Relaxed structures from a DFT study of SiF2(CH3)2 adsorbed on Mo(110)

They can include metastable forms and reference structures, such as a clean host or a free molecule. Learned potentials proposed many of the starting structures, and made any amorphous part.

A slab (C2F2H6Mo64Si), relaxed in rev-vdW-DF2 with the first 32 atoms held:
75
Lattice="10.9074 0 0 -3.6358 10.2836 0 0 0 25" pbc="T T F"
Mo 0 0 6
Mo 2.727 0 6
Mo 5.454 0 6
Mo 8.181 0 6
Mo -0.909 2.571 6
Mo 1.818 2.571 6
Mo 4.545 2.571 6
Mo 7.272 2.571 6
Mo -1.818 5.142 6
Mo 0.909 5.142 6
Mo 3.636 5.142 6
Mo 6.363 5.142 6
Mo -2.727 7.713 6
Mo 0 7.713 6
Mo 2.727 7.713 6
Mo 5.454 7.713 6
Mo 0.909 1.285 8.226
Mo 3.636 1.285 8.226
Mo 6.363 1.285 8.226
Mo 9.089 1.285 8.226
Mo 0 3.856 8.226
Mo 2.727 3.856 8.226
Mo 5.454 3.856 8.226
Mo 8.181 3.856 8.226
Mo -0.909 6.427 8.226
Mo 1.818 6.427 8.226
Mo 4.545 6.427 8.226
Mo 7.272 6.427 8.226
Mo -1.818 8.998 8.226
Mo 0.909 8.998 8.226
Mo 3.636 8.998 8.226
Mo 6.363 8.998 8.226
Mo 0 -0.001 10.46
Mo 2.725 0 10.462
Mo 5.456 0.003 10.468
Mo 8.174 0.005 10.467
Mo -0.906 2.571 10.461
Mo 1.819 2.571 10.46
Mo 4.552 2.566 10.467
Mo 7.269 2.567 10.465
Mo 0.909 5.141 10.463
Mo 3.635 5.141 10.46
Mo 6.361 5.144 10.461
Mo 9.088 5.14 10.464
Mo -2.728 7.713 10.463
Mo 0.003 7.716 10.466
Mo 2.727 7.712 10.462
Mo 5.453 7.714 10.46
Mo 0.91 1.286 12.601
Mo 3.623 1.28 12.585
Mo 9.101 1.293 12.583
Mo 0.005 3.855 12.6
Mo 2.724 3.858 12.601
Mo 5.458 3.87 12.583
Mo 8.19 3.87 12.59
Mo -0.911 6.425 12.602
Mo 1.819 6.421 12.6
Mo 4.544 6.429 12.6
Mo 7.269 6.432 12.6
Mo -1.824 8.997 12.6
Mo 0.9 8.986 12.594
Mo 3.635 8.985 12.585
Mo 6.365 8.997 12.601
Mo 6.362 1.285 12.664
F 6.294 1.191 15.103
H 9.079 2.487 15.691
H 6.382 4.265 15.667
H 8.993 0.859 16.409
H 4.911 3.553 16.378
C 8.64 1.896 16.512
Si 6.798 1.972 16.464
C 6.003 3.637 16.49
H 6.216 4.153 17.438
H 9.02 2.298 17.464
F 6.19 1.066 17.64

A slab (C2F2H6Mo64Si), relaxed in rev-vdW-DF2 with the first 32 atoms held:
75
Lattice="10.9074 0 0 -3.6358 10.2836 0 0 0 25" pbc="T T F"
Mo 0 0 6
Mo 2.727 0 6
Mo 5.454 0 6
Mo 8.181 0 6
Mo -0.909 2.571 6
Mo 1.818 2.571 6
Mo 4.545 2.571 6
Mo 7.272 2.571 6
Mo -1.818 5.142 6
Mo 0.909 5.142 6
Mo 3.636 5.142 6
Mo 6.363 5.142 6
Mo -2.727 7.713 6
Mo 0 7.713 6
Mo 2.727 7.713 6
Mo 5.454 7.713 6
Mo 0.909 1.285 8.226
Mo 3.636 1.285 8.226
Mo 6.363 1.285 8.226
Mo 9.089 1.285 8.226
Mo 0 3.856 8.226
Mo 2.727 3.856 8.226
Mo 5.454 3.856 8.226
Mo 8.181 3.856 8.226
Mo -0.909 6.427 8.226
Mo 1.818 6.427 8.226
Mo 4.545 6.427 8.226
Mo 7.272 6.427 8.226
Mo -1.818 8.998 8.226
Mo 0.909 8.998 8.226
Mo 3.636 8.998 8.226
Mo 6.363 8.998 8.226
Mo 0.002 0.003 10.466
Mo 5.454 0.001 10.46
Mo 8.18 0 10.463
Mo 1.82 2.574 10.468
Mo 4.538 2.576 10.467
Mo 7.271 2.57 10.46
Mo 9.997 2.571 10.462
Mo -1.817 5.142 10.46
Mo 0.916 5.137 10.467
Mo 3.633 5.138 10.465
Mo 6.365 5.141 10.461
Mo -2.727 7.713 10.463
Mo -0.001 7.712 10.46
Mo 2.726 7.715 10.461
Mo 5.452 7.711 10.464
Mo -0.909 10.282 10.462
Mo 0.9 1.273 12.594
Mo 3.635 1.272 12.585
Mo 6.365 1.284 12.602
Mo 9.084 1.285 12.6
Mo -0.012 3.851 12.584
Mo 5.466 3.863 12.582
Mo 8.181 3.857 12.601
Mo -0.912 6.429 12.6
Mo 1.822 6.44 12.584
Mo 4.554 6.44 12.591
Mo 7.276 6.426 12.6
Mo -1.817 8.992 12.6
Mo 0.908 8.999 12.6
Mo 3.633 9.002 12.601
Mo 6.361 8.995 12.602
Mo 2.726 3.857 12.664
F 2.68 3.754 15.104
H 2.338 6.827 15.642
H 5.245 5.432 15.714
H 0.96 5.918 16.315
H 5.377 3.822 16.46
Si 3.046 4.614 16.462
C 4.879 4.8 16.539
C 2.025 6.152 16.456
H 2.139 6.694 17.407
H 5.181 5.267 17.489
F 2.551 3.644 17.641

A slab (C2F2H6Mo64Si), relaxed in rev-vdW-DF2 with the first 32 atoms held:
75
Lattice="10.9074 0 0 -3.6358 10.2836 0 0 0 25" pbc="T T F"
Mo 0 0 6
Mo 2.727 0 6
Mo 5.454 0 6
Mo 8.181 0 6
Mo -0.909 2.571 6
Mo 1.818 2.571 6
Mo 4.545 2.571 6
Mo 7.272 2.571 6
Mo -1.818 5.142 6
Mo 0.909 5.142 6
Mo 3.636 5.142 6
Mo 6.363 5.142 6
Mo -2.727 7.713 6
Mo 0 7.713 6
Mo 2.727 7.713 6
Mo 5.454 7.713 6
Mo 0.909 1.285 8.226
Mo 3.636 1.285 8.226
Mo 6.363 1.285 8.226
Mo 9.089 1.285 8.226
Mo 0 3.856 8.226
Mo 2.727 3.856 8.226
Mo 5.454 3.856 8.226
Mo 8.181 3.856 8.226
Mo -0.909 6.427 8.226
Mo 1.818 6.427 8.226
Mo 4.545 6.427 8.226
Mo 7.272 6.427 8.226
Mo -1.818 8.998 8.226
Mo 0.909 8.998 8.226
Mo 3.636 8.998 8.226
Mo 6.363 8.998 8.226
Mo 0 0 10.462
Mo 2.726 0.001 10.463
Mo 5.454 0 10.466
Mo 8.181 -0.001 10.463
Mo -0.909 2.57 10.463
Mo 1.819 2.57 10.462
Mo 4.544 2.571 10.463
Mo 7.273 2.573 10.466
Mo -1.818 5.142 10.467
Mo 0.91 5.142 10.463
Mo 3.636 5.142 10.462
Mo 6.362 5.142 10.463
Mo -2.727 7.713 10.463
Mo -0.002 7.711 10.466
Mo 2.728 7.713 10.463
Mo 5.453 7.713 10.462
Mo 0.909 1.285 12.601
Mo 3.635 1.286 12.598
Mo 6.361 1.284 12.598
Mo 9.092 1.28 12.594
Mo 0.007 3.852 12.589
Mo 2.727 3.856 12.601
Mo 5.449 3.857 12.594
Mo 8.179 3.854 12.608
Mo -0.908 6.43 12.608
Mo 1.824 6.427 12.594
Mo 4.545 6.428 12.601
Mo 7.265 6.432 12.589
Mo -1.82 9.003 12.594
Mo 0.91 9 12.598
Mo 3.638 8.997 12.598
Mo 6.362 8.998 12.601
H -0.346 6.091 15.342
H 8.686 3.438 15.35
H 7.304 4.448 15.875
H -1.759 7.059 15.865
C 8.175 3.875 16.23
C -0.927 6.432 16.221
H 7.812 3.041 16.849
H -0.261 7.056 16.835
Si -1.55 4.959 17.16
F -0.288 4.069 17.607
F 8.651 5.462 18.511

A slab (C2F2H6Mo64Si), relaxed in rev-vdW-DF2 with the first 32 atoms held:
75
Lattice="10.9074 0 0 -3.6358 10.2836 0 0 0 25" pbc="T T F"
Mo 0 0 6
Mo 2.727 0 6
Mo 5.454 0 6
Mo 8.181 0 6
Mo -0.909 2.571 6
Mo 1.818 2.571 6
Mo 4.545 2.571 6
Mo 7.272 2.571 6
Mo -1.818 5.142 6
Mo 0.909 5.142 6
Mo 3.636 5.142 6
Mo 6.363 5.142 6
Mo -2.727 7.713 6
Mo 0 7.713 6
Mo 2.727 7.713 6
Mo 5.454 7.713 6
Mo 0.909 1.285 8.226
Mo 3.636 1.285 8.226
Mo 6.363 1.285 8.226
Mo 9.089 1.285 8.226
Mo 0 3.856 8.226
Mo 2.727 3.856 8.226
Mo 5.454 3.856 8.226
Mo 8.181 3.856 8.226
Mo -0.909 6.427 8.226
Mo 1.818 6.427 8.226
Mo 4.545 6.427 8.226
Mo 7.272 6.427 8.226
Mo -1.818 8.998 8.226
Mo 0.909 8.998 8.226
Mo 3.636 8.998 8.226
Mo 6.363 8.998 8.226
Mo 2.726 0 10.46
Mo 5.451 0.001 10.461
Mo 8.183 0.004 10.465
Mo 10.9 0.005 10.467
Mo 1.819 2.571 10.462
Mo 4.545 2.572 10.46
Mo 7.279 2.566 10.467
Mo 9.996 2.568 10.468
Mo -1.818 5.143 10.462
Mo 0.907 5.138 10.466
Mo 3.637 5.142 10.463
Mo 6.363 5.141 10.46
Mo -2.726 7.713 10.46
Mo 0 7.713 10.463
Mo 2.728 7.715 10.464
Mo 5.455 7.711 10.462
Mo 0.921 1.291 12.585
Mo 3.635 1.285 12.601
Mo 6.35 1.279 12.582
Mo 0.009 3.869 12.594
Mo 2.733 3.857 12.6
Mo 5.452 3.858 12.602
Mo 8.181 3.871 12.585
Mo -0.91 6.434 12.6
Mo 1.82 6.43 12.602
Mo 4.548 6.424 12.601
Mo 7.272 6.426 12.6
Mo -1.815 8.997 12.6
Mo 0.904 8.999 12.6
Mo 3.626 8.985 12.591
Mo 6.359 8.986 12.583
Mo 9.09 1.286 12.664
F 9.137 1.39 15.104
H 5.838 8.601 15.647
H 2.93 10.001 15.719
H 7.217 9.511 16.318
C 6.934 0.353 16.541
Si 8.769 0.533 16.462
H 6.441 1.333 16.458
C 6.151 9.278 16.46
H 6.038 8.738 17.412
H 2.996 10.175 17.493
F 9.264 1.504 17.64

A slab (C2F2H6Mo64Si), relaxed in rev-vdW-DF2 with the first 32 atoms held:
75
Lattice="10.9074 0 0 -3.6358 10.2836 0 0 0 25" pbc="T T F"
Mo 0 0 6
Mo 2.727 0 6
Mo 5.454 0 6
Mo 8.181 0 6
Mo -0.909 2.571 6
Mo 1.818 2.571 6
Mo 4.545 2.571 6
Mo 7.272 2.571 6
Mo -1.818 5.142 6
Mo 0.909 5.142 6
Mo 3.636 5.142 6
Mo 6.363 5.142 6
Mo -2.727 7.713 6
Mo 0 7.713 6
Mo 2.727 7.713 6
Mo 5.454 7.713 6
Mo 0.909 1.285 8.226
Mo 3.636 1.285 8.226
Mo 6.363 1.285 8.226
Mo 9.089 1.285 8.226
Mo 0 3.856 8.226
Mo 2.727 3.856 8.226
Mo 5.454 3.856 8.226
Mo 8.181 3.856 8.226
Mo -0.909 6.427 8.226
Mo 1.818 6.427 8.226
Mo 4.545 6.427 8.226
Mo 7.272 6.427 8.226
Mo -1.818 8.998 8.226
Mo 0.909 8.998 8.226
Mo 3.636 8.998 8.226
Mo 6.363 8.998 8.226
Mo 0 0 10.463
Mo 2.726 0 10.46
Mo 5.452 0.002 10.461
Mo -0.907 2.574 10.466
Mo 1.818 2.57 10.462
Mo 4.545 2.572 10.46
Mo 7.271 2.571 10.463
Mo 0.911 5.145 10.468
Mo 3.629 5.147 10.467
Mo 6.362 5.141 10.46
Mo 9.088 5.142 10.462
Mo -2.726 7.713 10.46
Mo 0.007 7.708 10.467
Mo 2.724 7.709 10.465
Mo 5.456 7.712 10.461
Mo 4.543 10.282 10.464
Mo 0.91 1.279 12.6
Mo 3.635 1.286 12.6
Mo 6.359 1.289 12.601
Mo 9.087 1.283 12.602
Mo -0.009 3.844 12.594
Mo 2.726 3.842 12.585
Mo 5.456 3.855 12.602
Mo 8.174 3.855 12.6
Mo -0.922 6.422 12.585
Mo 4.557 6.435 12.582
Mo 7.272 6.428 12.601
Mo -1.821 8.999 12.6
Mo 0.913 9.011 12.583
Mo 3.645 9.011 12.591
Mo 6.367 8.997 12.6
Mo 1.817 6.427 12.664
F 1.756 6.324 15.102
H 4.401 7.872 15.723
H 1.557 9.401 15.655
H 0.142 8.556 16.335
H 4.451 6.247 16.448
Si 2.164 7.155 16.465
C 4.005 7.249 16.541
C 1.218 8.739 16.47
H 1.363 9.273 17.422
H 4.332 7.686 17.496
F 1.624 6.203 17.638
